Relaxed surfaces of La3BiO7 (Cmcm)

Miller indices refer to the conventional cell with roughly a = 7.9 Å, b = 11.3 Å, c = 8.1 Å. A slab's termination, or an adsorbate's site, needn't be the most stable one. Unless it was free, the lattice is the bulk crystal's, which may come from another functional.

A (011) slab (8 Bi, 24 La and 56 O atoms), relaxed in r2SCAN:
88
Lattice="7.8561 0 0 0 13.7638 0 0 0 27.7628" pbc="T T F"
O 0 2.571 7.909
O 1.668 5.552 8.153
O 6.188 5.552 8.153
O 2.353 12.669 8.392
O 5.503 12.669 8.392
O 3.928 2.324 8.542
O 0 9.103 8.525
La 1.867 1.308 8.901
La 5.989 1.308 8.901
Bi 0 4.462 8.864
La 0 11.433 9.051
Bi 3.928 11.538 9.08
La 3.928 4.561 9.153
La 1.793 7.788 9.162
La 6.063 7.788 9.162
O 2.43 10.156 9.567
O 5.426 10.156 9.567
O 0 0.053 9.758
O 3.928 6.98 9.83
O 1.53 3.536 10.043
O 6.326 3.536 10.043
O 0 6.313 10.201
O 3.928 11.964 11.117
O 2.352 0.972 11.273
O 5.504 0.972 11.273
O 0 11.401 11.377
O 3.928 4.528 11.512
O 1.563 8.123 11.612
O 6.293 8.123 11.612
La 0 0.013 12.2
Bi 0 6.841 12.242
La 2.079 10.43 12.165
La 5.777 10.43 12.165
Bi 3.928 0.015 12.272
La 2.058 3.312 12.328
La 5.798 3.312 12.328
La 3.928 6.907 12.279
O 1.566 5.626 12.893
O 6.291 5.626 12.893
O 0 2.298 13.041
O 3.928 9.289 13
O 2.381 12.753 13.251
O 5.475 12.753 13.251
O 3.928 1.789 13.446
O 0 7.415 14.317
O 1.547 10.215 14.512
O 6.309 10.215 14.512
O 3.928 6.906 14.722
O 0 13.679 14.763
O 2.363 3.579 14.869
O 5.494 3.579 14.869
La 1.87 5.892 15.434
La 5.986 5.892 15.434
La 0 2.298 15.483
Bi 3.928 2.363 15.521
Bi 0 9.189 15.49
La 3.928 9.191 15.563
La 1.849 12.538 15.598
La 6.007 12.538 15.598
O 2.365 1.081 16.15
O 5.491 1.081 16.15
O 0 4.676 16.25
O 3.928 11.567 16.386
O 1.576 8.232 16.49
O 6.28 8.232 16.49
O 0 11.004 16.646
O 3.928 2.891 17.562
O 2.398 5.669 17.72
O 5.458 5.669 17.72
O 0 2.224 17.932
O 3.928 9.152 18.005
O 1.498 12.812 18.196
O 6.358 12.812 18.196
La 2.135 1.416 18.601
La 5.721 1.416 18.601
La 0 4.644 18.61
Bi 0 11.43 18.683
La 3.928 11.535 18.711
Bi 3.928 4.742 18.899
La 2.061 7.896 18.862
La 5.795 7.896 18.862
O 3.928 0.101 19.238
O 0 6.88 19.221
O 1.575 10.3 19.371
O 6.281 10.3 19.371
O 2.26 3.653 19.61
O 5.596 3.653 19.61
O 3.928 6.633 19.853

A (011) slab (8 Bi, 24 La and 56 O atoms), relaxed in r2SCAN:
88
Lattice="7.8561 0 0 0 13.7638 0 0 0 29.9425" pbc="T T F"
O 0.738 10.84 8.819
O 7.118 10.84 8.819
O 3.928 6.801 9.002
O 1.568 3.381 9.429
O 6.288 3.381 9.429
O 0 6.8 9.559
O 3.928 13.621 9.606
Bi 3.928 8.806 9.764
La 2.034 5.735 9.959
La 5.822 5.735 9.959
La 3.928 2.149 10.14
Bi 0 2.294 10.174
La 0 9.042 10.262
La 2.042 12.394 10.28
La 5.814 12.394 10.28
O 1.503 0.93 10.686
O 6.353 0.93 10.686
O 3.928 4.512 10.856
O 2.315 8.19 10.941
O 5.541 8.19 10.941
O 3.928 10.924 11.18
O 0 11.727 11.26
O 0 2.775 12.187
O 1.571 5.543 12.336
O 6.285 5.543 12.336
O 3.928 2.139 12.481
O 0 9.041 12.638
O 2.374 12.696 12.76
O 5.482 12.696 12.76
La 1.847 1.214 13.283
La 6.01 1.214 13.283
La 3.928 4.538 13.26
Bi 3.928 11.393 13.283
Bi 0 4.595 13.362
La 1.865 7.875 13.396
La 5.991 7.875 13.396
La 0 11.469 13.462
O 3.928 6.854 13.973
O 2.378 10.168 13.994
O 5.478 10.168 13.994
O 0 0.096 14.164
O 1.544 3.548 14.318
O 6.313 3.548 14.318
O 0 6.37 14.527
O 3.928 11.953 15.415
O 2.384 1.011 15.625
O 5.472 1.011 15.625
O 3.928 4.463 15.779
O 1.55 8.156 15.949
O 6.306 8.156 15.949
O 0 11.469 15.969
La 3.928 6.855 16.48
La 2.063 10.449 16.547
La 5.793 10.449 16.547
Bi 3.928 13.728 16.58
La 0 0.021 16.682
La 2.081 3.345 16.66
La 5.775 3.345 16.66
Bi 0 6.93 16.659
O 1.554 5.627 17.183
O 6.302 5.627 17.183
O 3.928 9.283 17.305
O 0 2.421 17.462
O 2.357 12.78 17.606
O 5.499 12.78 17.606
O 3.928 1.785 17.756
O 3.928 6.596 18.682
O 0 7.399 18.763
O 1.613 10.133 19.001
O 6.243 10.133 19.001
O 0 0.047 19.087
O 2.425 3.63 19.257
O 5.431 3.63 19.257
La 1.886 5.93 19.662
La 5.97 5.93 19.662
La 3.928 9.282 19.681
Bi 3.928 2.266 19.769
La 0 2.41 19.803
La 1.894 12.588 19.983
La 5.962 12.588 19.983
Bi 0 9.517 20.178
O 0 4.702 20.336
O 3.928 11.523 20.383
O 2.36 1.179 20.514
O 5.496 1.179 20.514
O 0 11.522 20.94
O 3.19 7.483 21.123
O 4.666 7.483 21.123

A (110) slab (4 Bi, 12 La and 28 O atoms), relaxed in r2SCAN with the first 19 atoms held:
44
Lattice="6.8417 0 0 0 7.9956 0 0 0 28.5045" pbc="T T F"
Bi 4.586 0 12.183
La 0.972 1.999 12.183
Bi 4.586 3.998 12.183
La 1.36 5.997 12.184
O 3.957 5.997 12.625
O 6.614 4.218 12.661
O 6.614 7.776 12.661
O 4.345 0.22 14.252
O 4.345 3.778 14.252
O 1.237 5.997 14.532
O 1.176 1.999 14.575
La 3.487 5.997 15.217
La 0 0 15.4
La 0 3.998 15.4
La 3.355 1.999 15.582
O 5.666 5.997 16.224
O 5.605 1.999 16.267
O 2.497 4.218 16.547
O 2.497 7.776 16.547
O 0.014 0.024 8.092
O 3.463 6.036 8.179
O 3.49 1.964 8.37
La 5.725 6.119 8.728
La 2.234 7.968 8.938
La 5.654 1.764 9.113
La 2.566 3.999 9.178
O 0.959 2.254 9.831
O 1.043 5.847 9.841
O 4.859 4.227 10.097
O 4.875 7.714 10.148
O 2.56 0.228 11.655
O 5.198 1.984 11.724
O 2.581 3.764 11.721
O 3.249 1.999 17.945
O 0.131 0.077 18.022
O 0.132 3.919 18.024
Bi 2.228 0.141 18.571
La 5.613 1.998 18.588
Bi 2.229 3.858 18.571
La 5.844 5.997 18.576
O 1.55 5.996 19.042
O 4.2 4.241 19.134
O 4.199 7.752 19.134
O 1.306 1.996 19.563

A (001) slab (8 Bi, 24 La and 56 O atoms), relaxed in r2SCAN:
88
Lattice="7.8561 0 0 0 11.2033 0 0 0 31.6311" pbc="T T F"
Bi 3.928 0.101 7.697
O 0.741 9.063 7.727
O 7.115 9.063 7.727
O 2.267 1.246 8.107
O 5.589 1.246 8.107
La 0 0.087 8.212
O 3.928 10.35 9.604
O 0 4.664 9.801
O 0 1.576 9.947
La 1.882 3.015 9.869
La 5.975 3.015 9.869
La 2.021 8.536 9.862
La 5.835 8.536 9.862
O 3.928 7.324 9.966
O 3.928 4.002 10.1
O 0 9.894 10.156
O 1.525 6.979 11.533
O 6.332 6.979 11.533
O 2.371 1.38 11.587
O 5.485 1.38 11.587
Bi 0 5.53 11.726
La 3.928 5.631 11.771
Bi 3.928 11.2 11.776
La 0 0.049 11.963
O 2.401 9.798 11.983
O 5.455 9.798 11.983
O 1.594 4.22 12.073
O 6.262 4.22 12.073
O 3.928 0.719 13.798
La 2.094 2.655 13.84
La 5.762 2.655 13.84
O 0 6.349 13.767
O 3.928 7.07 13.812
La 1.848 8.228 13.809
La 6.009 8.228 13.809
O 0 9.693 13.84
O 0 1.497 13.926
O 3.928 4.102 13.867
O 1.551 4.228 15.601
O 6.305 4.228 15.601
O 2.378 9.795 15.612
O 5.479 9.795 15.612
Bi 0 5.618 15.798
La 3.928 5.596 15.773
Bi 3.928 11.187 15.833
La 0 0.005 15.858
O 2.377 1.373 16.03
O 5.479 1.373 16.03
O 1.55 7.01 16.019
O 6.306 7.01 16.019
O 3.928 4.105 17.705
O 0 1.5 17.764
La 1.834 2.946 17.791
La 6.022 2.946 17.791
O 0 4.883 17.833
O 3.928 7.111 17.791
La 2.08 8.577 17.822
La 5.776 8.577 17.822
O 0 9.735 17.819
O 3.928 10.456 17.864
O 2.334 1.382 19.558
O 5.522 1.382 19.558
O 1.527 7.007 19.648
O 6.329 7.007 19.648
La 3.928 5.552 19.668
Bi 3.928 0.072 19.905
Bi 0 5.605 19.855
La 0 11.174 19.86
O 1.557 4.221 20.044
O 6.299 4.221 20.044
O 2.404 9.826 20.099
O 5.453 9.826 20.099
O 0 1.599 21.531
O 3.928 6.911 21.475
O 3.928 4.025 21.685
O 0 9.481 21.665
O 3.928 0.938 21.83
La 2.046 2.587 21.762
La 5.81 2.587 21.762
La 1.907 8.269 21.769
La 5.949 8.269 21.769
O 0 6.455 22.027
La 3.928 5.515 23.419
O 1.661 4.356 23.524
O 6.195 4.356 23.524
Bi 0 5.501 23.934
O 3.187 7.742 23.904
O 4.669 7.742 23.904
